Relaxed structures: Fm-3m NbN(100) on Fm-3m ThN(111)

6 cells of NbN(100) on 5 of ThN(111), with [01-1] along [1-21]; the film is strained by +1.5% and −2.4% in the plane and +0.4% along its normal. The learned potential PET-MAD placed the film on the substrate, for up to three pairs of terminations. DFT then relaxed up to 6 Å on each side of the interface, with the rest of the substrate held and the rest of the film rigid, and the same atoms of each slab alone.

The interface (56 N, 36 Nb and 20 Th atoms), relaxed in r2SCAN+rVV10:
112
Lattice="0 6.3202 0 -9.1225 -3.1601 0 0 0 38.4" pbc="T T F"
N -7.303 -2.106 7.42
N -5.479 1.055 7.42
N -1.83 1.055 7.42
N -3.655 4.215 7.42
N -0.005 4.215 7.42
Th -7.301 0.002 8.184
Th -3.652 0.002 8.184
Th -0.003 0.002 8.184
Th -5.476 3.162 8.184
Th -1.827 3.162 8.184
N -5.474 -1.052 10.053
N -7.298 2.108 10.053
N -3.65 2.108 10.053
N -0.001 2.108 10.053
N -1.825 5.268 10.053
Th -7.3 -2.106 11.301
Th -5.476 1.054 11.301
Th -1.827 1.054 11.301
Th -3.651 4.214 11.301
Th -0.002 4.214 11.301
N -7.301 0.013 12.755
N -3.655 0 12.757
N -0.017 0.005 12.757
N -5.453 3.166 12.753
N -1.816 3.16 12.762
Th -9.109 -1.055 14.295
Th -5.482 -1.065 14.307
Th -7.294 2.128 14.322
Th -3.647 2.099 14.32
Th -1.834 5.269 14.321
N -9.085 1.088 15.72
N -5.496 1.065 15.743
N -1.864 1.05 15.775
N -3.635 4.193 15.757
N -7.285 -2.162 15.89
Th -7.305 0.042 17.239
Th -3.78 0.01 17.307
Th -0.135 0.081 17.27
Th -5.301 3.179 17.319
Th -1.685 3.211 17.276
N -7.375 0.029 19.709
N -7.364 3.081 19.696
N -4.244 -0.087 19.81
N -1.246 -0.087 19.767
N -4.411 3.042 19.828
N -1.304 3.182 19.758
Nb -5.98 -1.602 20.033
Nb -8.865 -1.504 20.024
Nb -5.754 1.389 20.039
Nb -2.632 1.481 20.022
Nb -8.894 1.559 20.03
Nb -2.957 4.545 20.044
Nb -7.259 -0.137 22.026
Nb -1.151 -0.119 22.038
Nb -7.476 3.078 22.041
Nb -1.401 3.09 22.04
Nb -4.41 -0.028 22.07
Nb -4.228 3.056 22.059
N -5.801 -1.771 22.194
N -8.913 -1.581 22.182
N -8.868 1.365 22.179
N -2.794 1.396 22.186
N -5.886 1.601 22.203
N -2.806 4.769 22.202
N -7.342 -0.202 24.271
N -1.257 -0.206 24.29
N -4.356 0.064 24.291
N -4.307 2.951 24.303
N -7.393 3.22 24.288
N -1.317 3.207 24.287
Nb -5.695 -1.673 24.406
Nb -9.028 -1.622 24.418
Nb -8.747 1.483 24.413
Nb -6.011 1.537 24.423
Nb -2.663 1.47 24.419
Nb -2.954 4.694 24.417
N -8.873 -1.684 26.545
N -5.832 -1.684 26.545
Nb -7.353 -0.104 26.545
Nb -4.312 -0.104 26.545
Nb -1.271 -0.104 26.545
N -8.873 1.476 26.545
N -5.832 1.476 26.545
N -2.791 1.476 26.545
Nb -7.353 3.056 26.545
Nb -4.312 3.056 26.545
Nb -1.271 3.056 26.545
N -2.791 4.636 26.545
N -7.352 -0.102 28.712
N -4.311 -0.102 28.712
N -1.27 -0.102 28.712
N -7.352 3.058 28.712
N -4.311 3.058 28.712
N -1.27 3.058 28.712
Nb -8.873 -1.682 28.906
Nb -5.832 -1.682 28.906
Nb -8.873 1.478 28.906
Nb -5.832 1.478 28.906
Nb -2.791 1.478 28.906
Nb -2.791 4.638 28.906
Nb -7.345 -0.105 30.831
Nb -4.304 -0.105 30.831
Nb -1.264 -0.105 30.831
Nb -7.345 3.055 30.831
Nb -4.304 3.055 30.831
Nb -1.264 3.055 30.831
N -8.865 -1.684 31.106
N -5.824 -1.684 31.106
N -8.865 1.476 31.106
N -5.824 1.476 31.106
N -2.783 1.476 31.106
N -2.783 4.636 31.106

The strained slab of Fm-3m NbN(100) alone (36 N and 36 Nb atoms), relaxed in r2SCAN+rVV10:
72
Lattice="0 6.3202 0 -9.1225 -3.1601 0 0 0 25.6" pbc="T T F"
N -7.259 -0.004 7.13
N -4.245 0.012 7.137
N -1.177 -0.004 7.13
N -7.286 3.172 7.136
N -4.218 3.156 7.13
N -1.204 3.173 7.137
Nb -8.793 -1.551 7.465
Nb -5.743 -1.596 7.458
Nb -8.783 1.565 7.458
Nb -5.752 1.608 7.465
Nb -2.702 1.565 7.458
Nb -2.711 4.769 7.465
Nb -7.405 -0.062 9.439
Nb -1.323 -0.062 9.438
Nb -4.364 3.098 9.438
N -8.802 -1.759 9.54
N -5.747 -1.497 9.535
Nb -4.106 -0.034 9.453
N -5.761 1.401 9.54
N -8.788 1.663 9.535
N -2.706 1.663 9.535
Nb -7.147 3.126 9.453
Nb -1.065 3.126 9.453
N -2.721 4.561 9.54
N -7.255 -0.116 11.665
N -1.173 -0.116 11.665
N -4.226 0.142 11.66
N -4.214 3.044 11.665
N -7.266 3.302 11.66
N -1.185 3.302 11.661
Nb -8.924 -1.561 11.766
Nb -5.593 -1.565 11.765
Nb -8.634 1.595 11.765
Nb -5.883 1.6 11.766
Nb -2.552 1.595 11.765
Nb -2.842 4.76 11.766
N -8.767 -1.702 13.894
N -5.726 -1.702 13.894
Nb -7.247 -0.122 13.894
Nb -4.206 -0.122 13.894
Nb -1.165 -0.122 13.894
N -8.767 1.458 13.894
N -5.726 1.458 13.894
N -2.686 1.458 13.894
Nb -7.247 3.038 13.894
Nb -4.206 3.038 13.894
Nb -1.165 3.038 13.894
N -2.686 4.618 13.894
N -7.246 -0.12 16.061
N -4.205 -0.12 16.061
N -1.164 -0.12 16.061
N -7.246 3.04 16.061
N -4.205 3.04 16.061
N -1.164 3.04 16.061
Nb -8.767 -1.7 16.255
Nb -5.726 -1.7 16.255
Nb -8.767 1.46 16.255
Nb -5.726 1.46 16.255
Nb -2.685 1.46 16.255
Nb -2.685 4.62 16.255
Nb -7.239 -0.123 18.18
Nb -4.199 -0.123 18.18
Nb -1.158 -0.123 18.18
Nb -7.239 3.037 18.18
Nb -4.199 3.037 18.18
Nb -1.158 3.037 18.18
N -8.759 -1.702 18.455
N -5.718 -1.702 18.455
N -8.759 1.458 18.455
N -5.718 1.458 18.455
N -2.677 1.458 18.455
N -2.677 4.619 18.455

The interface (56 N, 36 Nb and 20 Th atoms), relaxed in r2SCAN+rVV10:
112
Lattice="0 6.3202 0 -9.1225 -3.1601 0 0 0 36" pbc="T T F"
Th -9.114 -1.054 6.508
Th -5.465 -1.054 6.508
Th -7.29 2.107 6.508
Th -3.64 2.107 6.508
Th -1.816 5.267 6.508
N -7.293 -2.109 7.868
N -9.118 1.051 7.868
N -5.469 1.051 7.868
N -1.82 1.051 7.868
N -3.644 4.212 7.868
Th -7.297 -0.003 9.355
Th -3.648 -0.003 9.355
Th -9.121 3.157 9.355
Th -5.473 3.157 9.355
Th -1.823 3.157 9.355
N -9.12 -1.055 10.844
N -5.471 -1.055 10.844
N -7.296 2.105 10.844
N -3.647 2.105 10.844
N -1.822 5.265 10.844
Th -7.298 -2.11 12.278
Th -9.119 1.049 12.292
Th -5.479 1.052 12.294
Th -1.83 1.055 12.27
Th -3.642 4.217 12.286
N -7.259 0.013 13.846
N -3.65 -0.017 13.845
N -9.094 3.108 13.825
N -5.524 3.169 13.835
N -1.855 3.191 13.825
Th -5.462 -1.074 15.34
Th -0.02 2.084 15.269
Th -3.688 2.144 15.355
Th -1.78 5.314 15.425
Th -7.314 2.145 15.469
N -9.058 0.92 16.349
N -1.955 1.139 16.326
N -5.537 0.976 16.395
N -7.309 -1.997 16.515
N -3.501 4.208 16.457
N -7.367 2.35 18.261
N -1.215 5.746 18.253
Nb -9.081 0.979 18.358
Nb -5.722 1.046 18.364
Nb -2.883 4.226 18.436
Nb -8.655 -2.254 18.454
Nb -2.616 0.894 18.481
Nb -6.049 4.077 18.509
N -4.355 -0.523 18.627
N -4.347 2.56 18.594
N -1.284 2.578 18.641
N -7.387 -0.494 18.701
Nb -7.335 2.674 20.472
Nb -1.366 5.778 20.497
N -5.892 0.977 20.645
N -8.96 -2.12 20.672
N -8.859 1.085 20.656
N -2.793 1.161 20.68
N -2.897 4.167 20.659
N -5.792 4.275 20.723
Nb -7.396 -0.618 20.798
Nb -4.223 -0.452 20.769
Nb -4.456 2.591 20.785
Nb -1.297 2.742 20.811
N -1.309 -0.382 22.784
N -7.364 2.494 22.765
Nb -2.649 4.21 22.848
Nb -8.737 -2.152 22.932
N -4.354 -0.697 22.942
Nb -2.966 1.016 22.887
Nb -9.06 1.09 22.916
Nb -5.701 1.076 22.856
Nb -6.039 4.219 22.923
N -7.391 -0.363 22.959
N -1.288 2.478 22.971
N -4.322 2.794 22.953
N -8.897 -2.088 25.072
Nb -7.377 -0.508 25.072
Nb -4.336 -0.508 25.072
N -8.897 1.072 25.072
N -5.856 1.072 25.072
N -2.816 1.072 25.072
Nb -7.377 2.652 25.072
Nb -4.336 2.652 25.072
Nb -1.295 2.652 25.072
N -5.856 4.232 25.072
N -2.816 4.232 25.072
Nb -1.295 5.812 25.072
N -7.376 -0.506 27.238
N -4.335 -0.506 27.238
N -7.376 2.654 27.238
N -4.335 2.654 27.238
N -1.294 2.654 27.238
N -1.294 5.814 27.238
Nb -8.897 -2.086 27.433
Nb -8.897 1.074 27.433
Nb -5.856 1.074 27.433
Nb -2.815 1.074 27.433
Nb -5.856 4.234 27.433
Nb -2.815 4.234 27.433
Nb -7.369 -0.509 29.357
Nb -4.329 -0.509 29.357
Nb -7.369 2.651 29.357
Nb -4.329 2.651 29.357
Nb -1.288 2.651 29.357
Nb -1.288 5.811 29.357
N -8.889 -2.088 29.633
N -8.889 1.072 29.633
N -5.848 1.072 29.633
N -2.807 1.072 29.633
N -5.848 4.232 29.633
N -2.807 4.232 29.633
